Relaxed structures from a DFT study of a neutral Ge atom on Si's site in clean Si(001)-2×1, strained by +3.0% in its plane

They can include metastable forms and reference structures, such as a clean host or a free molecule. Learned potentials proposed many of the starting structures, and made any amorphous part.

A slab (GeH32Si223), relaxed in r2SCAN+rVV10 with the first 64 atoms held:
256
Lattice="15.836 0 0 0 15.836 0 0 0 30" pbc="T T F"
H 1.154 1.98 6
H 2.805 1.98 6
H 5.113 1.98 6
H 6.764 1.98 6
H 9.072 1.98 6
H 10.723 1.98 6
H 13.031 1.98 6
H 14.682 1.98 6
H 1.154 5.939 6
H 2.805 5.939 6
H 5.113 5.939 6
H 6.764 5.939 6
H 9.072 5.939 6
H 10.723 5.939 6
H 13.031 5.939 6
H 14.682 5.939 6
H 1.154 9.898 6
H 2.805 9.898 6
H 5.113 9.898 6
H 6.764 9.898 6
H 9.072 9.898 6
H 10.723 9.898 6
H 13.031 9.898 6
H 14.682 9.898 6
H 1.154 13.857 6
H 2.805 13.857 6
H 5.113 13.857 6
H 6.764 13.857 6
H 9.072 13.857 6
H 10.723 13.857 6
H 13.031 13.857 6
H 14.682 13.857 6
Si 0 1.98 6.942
Si 3.959 1.98 6.942
Si 7.918 1.98 6.942
Si 11.877 1.98 6.942
Si 0 5.939 6.942
Si 3.959 5.939 6.942
Si 7.918 5.939 6.942
Si 11.877 5.939 6.942
Si 0 9.898 6.942
Si 3.959 9.898 6.942
Si 7.918 9.898 6.942
Si 11.877 9.898 6.942
Si 0 13.857 6.942
Si 3.959 13.857 6.942
Si 7.918 13.857 6.942
Si 11.877 13.857 6.942
Si 0 0 8.273
Si 3.959 0 8.273
Si 7.918 0 8.273
Si 11.877 0 8.273
Si 0 3.959 8.273
Si 3.959 3.959 8.273
Si 7.918 3.959 8.273
Si 11.877 3.959 8.273
Si 0 7.918 8.273
Si 3.959 7.918 8.273
Si 7.918 7.918 8.273
Si 11.877 7.918 8.273
Si 0 11.877 8.273
Si 3.959 11.877 8.273
Si 7.918 11.877 8.273
Si 11.877 11.877 8.273
Si 1.979 0 9.597
Si 5.938 0 9.605
Si 9.897 0 9.597
Si 13.856 0 9.604
Si 1.98 3.959 9.597
Si 5.939 3.959 9.605
Si 9.898 3.959 9.597
Si 13.857 3.959 9.605
Si 1.979 7.918 9.597
Si 5.938 7.918 9.605
Si 9.897 7.918 9.597
Si 13.856 7.918 9.605
Si 1.98 11.877 9.597
Si 5.939 11.877 9.605
Si 9.898 11.877 9.597
Si 13.857 11.877 9.605
Si 1.98 1.979 10.922
Si 5.939 1.979 10.936
Si 9.897 1.979 10.922
Si 13.856 1.979 10.935
Si 1.98 5.938 10.922
Si 5.939 5.939 10.936
Si 9.898 5.938 10.922
Si 13.856 5.938 10.936
Si 1.98 9.898 10.922
Si 5.939 9.897 10.936
Si 9.898 9.898 10.922
Si 13.856 9.898 10.936
Si 1.98 13.857 10.922
Si 5.939 13.857 10.936
Si 9.897 13.857 10.922
Si 13.856 13.857 10.935
Si 0.008 1.979 12.256
Si 3.95 1.979 12.257
Si 7.927 1.979 12.257
Si 11.869 1.979 12.256
Si 0.008 5.938 12.256
Si 3.95 5.939 12.257
Si 7.927 5.938 12.257
Si 11.869 5.939 12.257
Si 0.008 9.898 12.256
Si 3.95 9.898 12.257
Si 7.927 9.897 12.257
Si 11.869 9.898 12.257
Si 0.008 13.857 12.256
Si 3.951 13.857 12.257
Si 7.927 13.856 12.257
Si 11.869 13.858 12.256
Si 0.015 0 13.585
Si 3.951 0 13.586
Si 7.933 0 13.585
Si 11.869 0 13.586
Si 0.007 3.958 13.584
Si 3.944 3.959 13.585
Si 7.927 3.958 13.586
Si 11.863 3.958 13.583
Si 0.015 7.918 13.584
Si 3.951 7.918 13.586
Si 7.934 7.918 13.585
Si 11.869 7.918 13.586
Si 0.007 11.878 13.584
Si 3.944 11.878 13.585
Si 7.927 11.877 13.586
Si 11.863 11.878 13.583
Si 1.984 0 14.941
Si 5.944 0 14.887
Si 9.901 0 14.942
Si 13.862 0 14.886
Si 1.974 3.957 14.938
Si 5.933 3.959 14.886
Si 9.895 3.957 14.939
Si 13.851 3.959 14.886
Si 1.983 7.918 14.94
Si 5.944 7.918 14.886
Si 9.902 7.918 14.941
Si 13.862 7.918 14.886
Si 1.974 11.879 14.938
Si 5.933 11.877 14.886
Si 9.895 11.879 14.939
Si 13.851 11.877 14.886
Si 5.939 1.98 16.203
Si 13.856 1.979 16.202
Si 5.939 5.939 16.203
Si 13.857 5.938 16.203
Si 5.939 9.897 16.202
Si 13.857 9.898 16.202
Si 5.939 13.856 16.203
Si 13.856 13.857 16.203
Si 1.98 1.98 16.282
Si 9.897 1.98 16.282
Si 1.977 5.936 16.278
Si 9.9 5.936 16.279
Si 1.977 9.9 16.278
Si 9.9 9.9 16.279
Si 1.98 13.856 16.282
Si 9.897 13.857 16.282
Si 4.002 1.979 17.571
Si 7.875 1.981 17.571
Si 11.92 1.978 17.57
Si 15.793 1.981 17.57
Si 3.997 5.935 17.565
Si 7.879 5.934 17.566
Si 11.92 5.938 17.571
Si 15.793 5.938 17.571
Si 3.997 9.9 17.565
Si 7.879 9.903 17.566
Si 11.92 9.897 17.57
Si 15.793 9.899 17.571
Si 4.002 13.856 17.571
Si 7.875 13.856 17.572
Si 11.919 13.857 17.57
Si 15.793 13.856 17.57
Si 3.991 0 18.902
Si 7.835 0 18.897
Si 11.908 0 18.9
Si 15.754 0 18.895
Si 4.041 3.959 18.898
Si 7.886 3.959 18.903
Si 11.959 3.958 18.896
Si 15.804 3.959 18.901
Si 3.962 7.918 18.88
Si 7.863 7.918 18.877
Si 11.913 7.918 18.901
Si 15.751 7.918 18.897
Si 4.041 11.877 18.898
Si 7.886 11.878 18.903
Si 11.96 11.877 18.896
Si 15.804 11.877 18.901
Si 1.944 0 20.098
Si 9.862 0 20.099
Si 2.014 3.957 20.099
Si 9.933 3.958 20.099
Si 1.938 7.918 20.101
Si 9.87 7.918 20.099
Si 2.014 11.878 20.099
Si 9.933 11.878 20.099
Si 13.828 0 20.349
Si 5.909 0 20.354
Si 5.967 3.952 20.356
Si 13.886 3.959 20.351
Ge 5.907 7.918 20.359
Si 13.828 7.918 20.352
Si 5.967 11.885 20.356
Si 13.886 11.878 20.351
Si 1.979 1.979 21.391
Si 9.898 1.979 21.392
Si 1.982 5.936 21.392
Si 9.896 5.938 21.392
Si 1.982 9.9 21.393
Si 9.896 9.898 21.392
Si 1.979 13.857 21.391
Si 9.899 13.857 21.392
Si 5.938 1.976 21.736
Si 13.858 1.978 21.73
Si 13.856 5.938 21.732
Si 13.856 9.898 21.732
Si 5.938 13.86 21.736
Si 13.858 13.858 21.73
Si 5.938 5.907 21.76
Si 5.938 9.929 21.76
Si 0.131 1.878 22.919
Si 8.052 1.882 22.922
Si 3.824 2.076 22.922
Si 11.748 2.076 22.918
Si 3.821 5.831 22.93
Si 11.744 5.841 22.919
Si 0.133 6.031 22.917
Si 8.054 6.027 22.928
Si 0.133 9.803 22.917
Si 8.054 9.807 22.929
Si 3.822 10.006 22.931
Si 11.745 9.997 22.92
Si 3.824 13.761 22.922
Si 11.748 13.762 22.918
Si 0.131 13.957 22.918
Si 8.052 13.952 22.921
Si 2.943 0.001 23.632
Si 10.871 0.001 23.635
Si 1.007 3.953 23.633
Si 8.937 3.953 23.642
Si 2.955 7.919 23.632
Si 10.868 7.919 23.634
Si 1.007 11.882 23.634
Si 8.937 11.881 23.643
Si 0.721 -0.001 24.278
Si 8.648 -0.001 24.268
Si 3.225 3.952 24.282
Si 11.16 3.956 24.273
Si 0.733 7.917 24.258
Si 8.646 7.917 24.272
Si 3.225 11.885 24.283
Si 11.161 11.881 24.274

A slab (GeH32Si223), relaxed in r2SCAN+rVV10 with the first 64 atoms held:
256
Lattice="15.836 0 0 0 15.836 0 0 0 30" pbc="T T F"
H 1.154 1.98 6
H 2.805 1.98 6
H 5.113 1.98 6
H 6.764 1.98 6
H 9.072 1.98 6
H 10.723 1.98 6
H 13.031 1.98 6
H 14.682 1.98 6
H 1.154 5.939 6
H 2.805 5.939 6
H 5.113 5.939 6
H 6.764 5.939 6
H 9.072 5.939 6
H 10.723 5.939 6
H 13.031 5.939 6
H 14.682 5.939 6
H 1.154 9.898 6
H 2.805 9.898 6
H 5.113 9.898 6
H 6.764 9.898 6
H 9.072 9.898 6
H 10.723 9.898 6
H 13.031 9.898 6
H 14.682 9.898 6
H 1.154 13.857 6
H 2.805 13.857 6
H 5.113 13.857 6
H 6.764 13.857 6
H 9.072 13.857 6
H 10.723 13.857 6
H 13.031 13.857 6
H 14.682 13.857 6
Si 0 1.98 6.942
Si 3.959 1.98 6.942
Si 7.918 1.98 6.942
Si 11.877 1.98 6.942
Si 0 5.939 6.942
Si 3.959 5.939 6.942
Si 7.918 5.939 6.942
Si 11.877 5.939 6.942
Si 0 9.898 6.942
Si 3.959 9.898 6.942
Si 7.918 9.898 6.942
Si 11.877 9.898 6.942
Si 0 13.857 6.942
Si 3.959 13.857 6.942
Si 7.918 13.857 6.942
Si 11.877 13.857 6.942
Si 0 0 8.273
Si 3.959 0 8.273
Si 7.918 0 8.273
Si 11.877 0 8.273
Si 0 3.959 8.273
Si 3.959 3.959 8.273
Si 7.918 3.959 8.273
Si 11.877 3.959 8.273
Si 0 7.918 8.273
Si 3.959 7.918 8.273
Si 7.918 7.918 8.273
Si 11.877 7.918 8.273
Si 0 11.877 8.273
Si 3.959 11.877 8.273
Si 7.918 11.877 8.273
Si 11.877 11.877 8.273
Si 1.98 0 9.596
Si 5.939 0 9.605
Si 9.898 0 9.597
Si 13.857 0 9.605
Si 1.979 3.959 9.597
Si 5.938 3.959 9.605
Si 9.897 3.959 9.597
Si 13.856 3.959 9.605
Si 1.98 7.918 9.596
Si 5.939 7.918 9.605
Si 9.898 7.918 9.597
Si 13.857 7.918 9.605
Si 1.979 11.877 9.597
Si 5.938 11.877 9.605
Si 9.897 11.877 9.597
Si 13.856 11.877 9.605
Si 1.98 1.979 10.92
Si 5.939 1.979 10.936
Si 9.897 1.979 10.922
Si 13.856 1.979 10.936
Si 1.979 5.939 10.921
Si 5.938 5.938 10.936
Si 9.897 5.939 10.922
Si 13.857 5.938 10.936
Si 1.98 9.897 10.921
Si 5.938 9.898 10.936
Si 9.897 9.898 10.922
Si 13.857 9.898 10.936
Si 1.98 13.857 10.92
Si 5.939 13.857 10.936
Si 9.897 13.857 10.922
Si 13.856 13.857 10.936
Si 0.009 1.978 12.256
Si 3.95 1.979 12.256
Si 7.927 1.979 12.257
Si 11.868 1.98 12.257
Si 0.009 5.938 12.256
Si 3.95 5.939 12.256
Si 7.927 5.938 12.257
Si 11.868 5.939 12.257
Si 0.009 9.897 12.256
Si 3.95 9.898 12.256
Si 7.927 9.897 12.257
Si 11.868 9.898 12.257
Si 0.009 13.857 12.256
Si 3.95 13.857 12.256
Si 7.927 13.857 12.257
Si 11.868 13.857 12.257
Si 0.009 0 13.586
Si 3.943 0 13.585
Si 7.926 0 13.586
Si 11.861 0 13.585
Si 0.017 3.957 13.583
Si 3.949 3.958 13.584
Si 7.934 3.959 13.585
Si 11.868 3.959 13.586
Si 0.009 7.918 13.585
Si 3.943 7.918 13.584
Si 7.926 7.918 13.586
Si 11.862 7.918 13.585
Si 0.017 11.878 13.583
Si 3.949 11.878 13.584
Si 7.934 11.877 13.585
Si 11.868 11.877 13.586
Si 1.975 0 14.942
Si 5.933 0 14.886
Si 9.893 0 14.942
Si 13.851 0 14.886
Si 1.983 3.959 14.941
Si 5.942 3.957 14.883
Si 9.902 3.96 14.942
Si 13.864 3.957 14.883
Si 1.975 7.918 14.941
Si 5.933 7.918 14.886
Si 9.894 7.918 14.941
Si 13.852 7.918 14.885
Si 1.983 11.877 14.941
Si 5.942 11.879 14.883
Si 9.902 11.876 14.942
Si 13.864 11.879 14.883
Si 5.938 1.98 16.202
Si 13.857 1.98 16.202
Si 5.936 5.936 16.199
Si 13.86 5.936 16.198
Si 5.936 9.9 16.199
Si 13.86 9.9 16.199
Si 5.938 13.856 16.202
Si 13.857 13.856 16.202
Si 1.979 1.98 16.282
Si 9.897 1.98 16.283
Si 1.98 5.938 16.282
Si 9.898 5.94 16.283
Si 1.98 9.898 16.282
Si 9.898 9.896 16.283
Si 1.979 13.856 16.282
Si 9.897 13.856 16.283
Si 4.002 1.98 17.571
Si 7.875 1.98 17.57
Si 11.92 1.98 17.571
Si 15.793 1.979 17.571
Si 4.001 5.937 17.57
Si 7.871 5.937 17.567
Si 11.925 5.935 17.566
Si 15.793 5.939 17.57
Si 4.001 9.898 17.571
Si 7.871 9.9 17.567
Si 11.925 9.9 17.566
Si 15.794 9.898 17.57
Si 4.002 13.855 17.57
Si 7.874 13.856 17.57
Si 11.92 13.855 17.571
Si 15.793 13.857 17.571
Si 4.041 0 18.896
Si 7.884 0 18.899
Si 11.959 0 18.895
Si 15.803 0 18.901
Si 3.991 3.959 18.901
Si 7.835 3.96 18.897
Si 11.91 3.959 18.902
Si 15.753 3.96 18.896
Si 4.038 7.918 18.896
Si 7.859 7.918 18.885
Si 11.99 7.918 18.878
Si 15.807 7.918 18.901
Si 3.991 11.877 18.901
Si 7.835 11.877 18.898
Si 11.909 11.876 18.902
Si 15.753 11.877 18.896
Si 2.014 0 20.098
Si 9.93 0 20.095
Si 9.863 3.949 20.1
Si 1.944 3.959 20.098
Si 2.014 7.917 20.098
Ge 9.936 7.918 20.102
Si 1.944 11.877 20.098
Si 9.863 11.887 20.1
Si 5.967 0 20.352
Si 13.885 0 20.352
Si 5.91 3.958 20.353
Si 13.828 3.958 20.353
Si 5.96 7.918 20.353
Si 13.893 7.918 20.353
Si 5.909 11.877 20.353
Si 13.828 11.877 20.353
Si 1.979 1.979 21.39
Si 9.898 1.972 21.388
Si 1.979 5.938 21.391
Si 9.896 5.906 21.418
Si 1.98 9.898 21.389
Si 9.896 9.929 21.418
Si 1.979 13.857 21.39
Si 9.897 13.864 21.389
Si 5.939 1.979 21.732
Si 13.855 1.979 21.733
Si 5.938 5.938 21.734
Si 13.857 5.938 21.734
Si 5.938 9.898 21.734
Si 13.857 9.898 21.734
Si 5.938 13.857 21.733
Si 13.855 13.857 21.733
Si 3.826 1.883 22.918
Si 11.742 1.881 22.917
Si 0.131 2.074 22.918
Si 8.051 2.073 22.918
Si 0.132 5.841 22.919
Si 8.045 5.837 22.931
Si 3.826 6.036 22.919
Si 11.751 6.032 22.935
Si 3.825 9.802 22.918
Si 11.751 9.805 22.934
Si 0.134 9.994 22.918
Si 8.045 9.997 22.931
Si 0.132 13.759 22.918
Si 8.05 13.762 22.919
Si 3.826 13.955 22.919
Si 11.742 13.957 22.917
Si 1.01 -0.001 23.632
Si 8.931 -0.001 23.634
Si 2.95 3.959 23.633
Si 10.871 3.958 23.641
Si 1.01 7.917 23.633
Si 8.927 7.917 23.637
Si 2.948 11.879 23.633
Si 10.872 11.88 23.641
Si 3.233 0.001 24.27
Si 11.154 0.001 24.277
Si 0.727 3.957 24.266
Si 8.646 3.951 24.274
Si 3.232 7.919 24.268
Si 11.148 7.919 24.273
Si 0.726 11.877 24.269
Si 8.647 11.883 24.271

A slab (GeH32Si223), relaxed in r2SCAN+rVV10 with the first 64 atoms held:
256
Lattice="15.836 0 0 0 15.836 0 0 0 30" pbc="T T F"
H 1.154 1.98 6
H 2.805 1.98 6
H 5.113 1.98 6
H 6.764 1.98 6
H 9.072 1.98 6
H 10.723 1.98 6
H 13.031 1.98 6
H 14.682 1.98 6
H 1.154 5.939 6
H 2.805 5.939 6
H 5.113 5.939 6
H 6.764 5.939 6
H 9.072 5.939 6
H 10.723 5.939 6
H 13.031 5.939 6
H 14.682 5.939 6
H 1.154 9.898 6
H 2.805 9.898 6
H 5.113 9.898 6
H 6.764 9.898 6
H 9.072 9.898 6
H 10.723 9.898 6
H 13.031 9.898 6
H 14.682 9.898 6
H 1.154 13.857 6
H 2.805 13.857 6
H 5.113 13.857 6
H 6.764 13.857 6
H 9.072 13.857 6
H 10.723 13.857 6
H 13.031 13.857 6
H 14.682 13.857 6
Si 0 1.98 6.942
Si 3.959 1.98 6.942
Si 7.918 1.98 6.942
Si 11.877 1.98 6.942
Si 0 5.939 6.942
Si 3.959 5.939 6.942
Si 7.918 5.939 6.942
Si 11.877 5.939 6.942
Si 0 9.898 6.942
Si 3.959 9.898 6.942
Si 7.918 9.898 6.942
Si 11.877 9.898 6.942
Si 0 13.857 6.942
Si 3.959 13.857 6.942
Si 7.918 13.857 6.942
Si 11.877 13.857 6.942
Si 0 0 8.273
Si 3.959 0 8.273
Si 7.918 0 8.273
Si 11.877 0 8.273
Si 0 3.959 8.273
Si 3.959 3.959 8.273
Si 7.918 3.959 8.273
Si 11.877 3.959 8.273
Si 0 7.918 8.273
Si 3.959 7.918 8.273
Si 7.918 7.918 8.273
Si 11.877 7.918 8.273
Si 0 11.877 8.273
Si 3.959 11.877 8.273
Si 7.918 11.877 8.273
Si 11.877 11.877 8.273
Si 1.979 0 9.596
Si 5.939 0 9.605
Si 9.897 0 9.597
Si 13.856 0 9.605
Si 1.98 3.959 9.597
Si 5.939 3.959 9.605
Si 9.898 3.959 9.597
Si 13.857 3.959 9.605
Si 1.979 7.918 9.596
Si 5.938 7.918 9.605
Si 9.897 7.918 9.597
Si 13.856 7.918 9.605
Si 1.98 11.877 9.597
Si 5.939 11.877 9.605
Si 9.898 11.877 9.597
Si 13.857 11.877 9.605
Si 1.979 1.979 10.92
Si 5.939 1.979 10.936
Si 9.898 1.979 10.921
Si 13.856 1.979 10.936
Si 1.979 5.939 10.921
Si 5.938 5.938 10.936
Si 9.897 5.938 10.922
Si 13.857 5.938 10.936
Si 1.979 9.897 10.921
Si 5.938 9.898 10.936
Si 9.897 9.897 10.922
Si 13.857 9.898 10.936
Si 1.979 13.857 10.92
Si 5.939 13.857 10.936
Si 9.898 13.857 10.921
Si 13.856 13.857 10.936
Si 0.009 1.979 12.256
Si 3.95 1.979 12.256
Si 7.927 1.979 12.257
Si 11.868 1.98 12.257
Si 0.009 5.938 12.256
Si 3.95 5.939 12.256
Si 7.927 5.938 12.257
Si 11.868 5.939 12.257
Si 0.009 9.897 12.256
Si 3.95 9.898 12.256
Si 7.927 9.897 12.257
Si 11.868 9.898 12.257
Si 0.009 13.857 12.256
Si 3.95 13.858 12.256
Si 7.927 13.856 12.257
Si 11.868 13.857 12.257
Si 0.016 0 13.585
Si 3.95 0 13.586
Si 7.934 0 13.585
Si 11.868 0 13.586
Si 0.01 3.958 13.584
Si 3.942 3.958 13.583
Si 7.926 3.959 13.586
Si 11.861 3.959 13.585
Si 0.016 7.918 13.584
Si 3.95 7.918 13.585
Si 7.933 7.918 13.585
Si 11.869 7.918 13.586
Si 0.01 11.878 13.584
Si 3.942 11.879 13.583
Si 7.926 11.877 13.586
Si 11.861 11.877 13.585
Si 1.984 0 14.942
Si 5.944 0 14.886
Si 9.902 0 14.942
Si 13.862 0 14.886
Si 1.975 3.959 14.941
Si 5.931 3.957 14.883
Si 9.893 3.96 14.942
Si 13.853 3.958 14.883
Si 1.983 7.918 14.941
Si 5.943 7.918 14.885
Si 9.901 7.918 14.941
Si 13.862 7.918 14.885
Si 1.975 11.877 14.941
Si 5.931 11.879 14.883
Si 9.893 11.876 14.942
Si 13.853 11.878 14.883
Si 5.938 1.98 16.202
Si 13.857 1.98 16.201
Si 5.935 5.936 16.198
Si 13.859 5.936 16.199
Si 5.935 9.9 16.197
Si 13.859 9.9 16.198
Si 5.938 13.856 16.202
Si 13.857 13.856 16.202
Si 1.98 1.98 16.283
Si 9.898 1.98 16.283
Si 1.979 5.938 16.282
Si 9.897 5.94 16.283
Si 1.979 9.898 16.282
Si 9.897 9.896 16.283
Si 1.98 13.856 16.282
Si 9.898 13.856 16.283
Si 4.002 1.979 17.571
Si 7.875 1.981 17.57
Si 11.921 1.98 17.57
Si 15.793 1.981 17.57
Si 4.002 5.938 17.57
Si 7.87 5.936 17.566
Si 11.924 5.937 17.567
Si 15.793 5.938 17.57
Si 4.002 9.897 17.57
Si 7.87 9.901 17.566
Si 11.924 9.899 17.566
Si 15.793 9.899 17.57
Si 4.002 13.856 17.571
Si 7.875 13.856 17.571
Si 11.921 13.855 17.57
Si 15.793 13.856 17.571
Si 3.991 0 18.901
Si 7.835 0 18.895
Si 11.911 0 18.899
Si 15.754 0 18.896
Si 4.042 3.959 18.896
Si 7.885 3.96 18.902
Si 11.961 3.959 18.897
Si 15.804 3.959 18.901
Si 3.987 7.918 18.9
Si 7.804 7.919 18.878
Si 11.936 7.918 18.885
Si 15.756 7.919 18.896
Si 4.042 11.876 18.896
Si 7.885 11.876 18.902
Si 11.961 11.876 18.897
Si 15.805 11.877 18.901
Si 1.944 0 20.097
Si 9.865 0 20.094
Si 9.933 3.95 20.099
Si 2.015 3.958 20.098
Si 1.944 7.919 20.097
Ge 9.858 7.918 20.102
Si 2.015 11.877 20.098
Si 9.933 11.886 20.099
Si 5.909 -0.001 20.352
Si 13.828 -0.001 20.352
Si 5.967 3.959 20.353
Si 13.886 3.959 20.354
Si 5.901 7.918 20.353
Si 13.835 7.918 20.353
Si 5.968 11.878 20.354
Si 13.886 11.878 20.353
Si 1.979 1.979 21.389
Si 9.898 1.972 21.387
Si 1.979 5.938 21.388
Si 9.898 5.907 21.416
Si 1.98 9.898 21.389
Si 9.898 9.93 21.417
Si 1.98 13.856 21.389
Si 9.898 13.863 21.387
Si 5.939 1.979 21.733
Si 13.857 1.979 21.733
Si 5.937 5.938 21.735
Si 13.858 5.938 21.734
Si 5.937 9.898 21.735
Si 13.858 9.898 21.735
Si 5.939 13.857 21.733
Si 13.857 13.857 21.733
Si 0.134 1.878 22.919
Si 8.054 1.878 22.916
Si 3.826 2.078 22.918
Si 11.743 2.077 22.918
Si 3.823 5.84 22.918
Si 11.749 5.837 22.93
Si 0.135 6.037 22.918
Si 8.044 6.033 22.935
Si 0.135 9.799 22.919
Si 8.044 9.802 22.935
Si 3.824 9.999 22.92
Si 11.749 10.001 22.931
Si 3.826 13.758 22.919
Si 11.743 13.759 22.918
Si 0.134 13.955 22.919
Si 8.054 13.957 22.915
Si 2.946 0 23.627
Si 10.862 0 23.626
Si 1.012 3.957 23.627
Si 8.926 3.958 23.634
Si 2.947 7.92 23.627
Si 10.865 7.919 23.63
Si 1.013 11.878 23.628
Si 8.926 11.877 23.635
Si 0.727 -0.001 24.277
Si 8.641 -0.001 24.28
Si 3.231 3.958 24.272
Si 11.148 3.953 24.279
Si 0.728 7.918 24.273
Si 8.646 7.918 24.279
Si 3.233 11.879 24.278
Si 11.149 11.884 24.28
